Relaxed point defects in MgSiAs2 (I-42d)

Each is one defect in a periodic cell, named by the atoms that it adds and removes. Nearby atoms may have rearranged, and its site needn't be the most stable one. Unless it was free, the lattice is the bulk crystal's, which may come from another functional.

One Mg vacancy (As24Mg11Si12, atomic moments summing to 1 μB), relaxed in r2SCAN:
47
Lattice="-8.8759 2.9586 -5.3446 -2.9586 8.8759 5.3446 2.9586 8.8759 -5.3446" pbc="T T T"
Mg -5.953 8.967 -8.132
As -7.342 7.227 -6.692
As -4.461 10.567 -6.701
As -7.409 13.112 -6.706
Mg -2.978 8.881 -5.366
Si -5.943 11.838 -5.367
Si -5.923 5.904 -5.324
Si -0.051 11.893 -5.302
Mg -8.874 14.792 -5.344
Si -5.88 17.695 -5.284
As -7.266 4.259 -4.281
As 1.364 7.56 -4.237
As -4.66 7.405 -3.995
As -7.207 10.371 -3.982
As -1.283 10.362 -4.007
As -4.66 13.303 -4.021
As -7.186 16.252 -3.972
Mg -8.848 5.792 -2.811
Si -5.969 2.966 -2.732
Mg -2.947 5.939 -2.684
Si -5.93 8.876 -2.666
Si 0.04 8.853 -2.743
Mg -2.981 11.829 -2.664
Si -5.911 14.769 -2.662
Mg -8.891 11.889 -2.612
Si -0.01 14.793 -2.609
Mg -2.912 17.677 -2.578
As -4.455 4.231 -1.399
As -7.444 7.571 -1.404
As -1.457 7.626 -1.363
As -1.505 1.731 -1.286
As -10.307 10.144 -1.258
As -4.448 10.13 -1.309
As -7.374 13.536 -1.303
As -1.508 13.524 -1.307
As -4.455 16.021 -1.301
Mg -5.927 5.915 -0.009
Mg 0.002 5.926 -0.013
Si -2.943 8.868 0.004
Mg -5.924 11.819 0.038
Si -2.941 14.817 0.057
As -4.21 7.378 1.342
As -1.684 4.458 1.368
As -7.576 10.312 1.41
As -1.697 10.363 1.355
As -4.223 13.301 1.362
Si -2.928 11.856 2.717

One Mg vacancy (As24Mg11Si12, charge +2), loosely relaxed in r2SCAN:
47
Lattice="-8.8759 2.9586 -5.3446 -2.9586 8.8759 5.3446 2.9586 8.8759 -5.3446" pbc="T T T"
As -5.968 11.851 -10.536
Mg -5.923 8.822 -8.004
Si -2.751 11.47 -7.693
As -7.169 13.183 -6.885
As -7.427 7.234 -6.625
As -4.518 10.525 -6.602
Mg -3.051 14.823 -5.392
Mg -2.933 8.826 -5.267
Si 0.08 11.83 -5.264
Si -5.957 11.904 -5.293
Si -6.008 17.7 -5.306
Si -6.158 5.944 -5.075
As 1.29 7.378 -4.064
As -7.25 10.435 -3.969
As -1.239 10.369 -4.014
As -7.256 16.227 -3.985
As -4.726 7.469 -3.942
As -4.695 13.355 -3.946
Mg -8.42 5.693 -3.194
Mg -2.943 17.637 -2.759
Mg -2.972 5.993 -2.691
Si 0.076 8.954 -2.7
Mg -2.992 11.827 -2.706
Si -0.048 14.783 -2.716
Si -5.946 8.977 -2.632
Mg -8.867 11.957 -2.597
Si -6.029 14.772 -2.583
As -7.516 7.645 -1.457
As -1.44 1.599 -1.37
As -1.43 7.683 -1.394
As -1.487 13.504 -1.388
As -4.374 4.185 -1.315
As -10.469 10.241 -1.297
As -4.46 10.213 -1.279
As -4.472 16.054 -1.34
As -7.529 13.598 -1.114
Mg 0.091 11.811 -0.169
Si -2.973 14.753 -0.083
Mg -0.03 5.99 -0.005
Si -2.912 8.94 -0.041
Mg -5.896 11.944 0.04
As -4.177 7.371 1.201
As -7.626 10.346 1.286
As -1.606 10.394 1.278
As -1.581 4.422 1.397
As -4.178 13.359 1.412
Si -2.841 11.843 2.666

One Mg vacancy (As24Mg11Si12, charge +1, atomic moments summing to 0.5 μB), relaxed in r2SCAN:
47
Lattice="-8.8759 2.9586 -5.3446 -2.9586 8.8759 5.3446 2.9586 8.8759 -5.3446" pbc="T T T"
Mg -5.922 8.951 -8.127
Si -3.015 11.832 -8.065
As -7.348 7.239 -6.703
As -4.478 10.58 -6.692
As -7.407 13.136 -6.689
Mg -2.981 8.877 -5.358
Si -5.914 5.912 -5.334
Mg -8.868 8.888 -5.348
Si -5.953 11.855 -5.345
Si -0.046 11.889 -5.282
Mg -8.872 14.801 -5.322
Mg -2.958 14.785 -5.349
Si -5.872 17.69 -5.28
As -7.279 4.282 -4.303
As 1.366 7.6 -4.23
As -4.674 7.412 -3.985
As -7.21 10.377 -3.974
As -1.292 10.369 -4.004
As -4.647 13.304 -4.011
As -7.168 16.253 -3.963
Mg -8.844 5.8 -2.798
Mg -2.932 5.955 -2.695
Si -5.936 8.891 -2.653
Si 0.037 8.882 -2.715
Si -5.897 14.767 -2.654
Mg -2.981 11.835 -2.64
Mg -8.89 11.9 -2.616
Si -0.002 14.791 -2.613
Mg -2.905 17.671 -2.609
As -4.428 4.23 -1.424
As -7.435 7.572 -1.393
As -1.447 7.622 -1.361
As -1.516 1.709 -1.272
As -10.287 10.132 -1.274
As -4.445 10.135 -1.302
As -7.373 13.541 -1.309
As -1.49 13.53 -1.299
As -4.449 16.043 -1.302
Si -2.934 8.871 -0.004
Mg -5.907 11.837 0.027
Si -2.921 14.824 0.052
As -4.19 7.374 1.333
As -1.676 4.458 1.369
As -7.578 10.341 1.388
As -1.701 10.367 1.355
As -4.214 13.314 1.364
Si -2.922 11.835 2.735
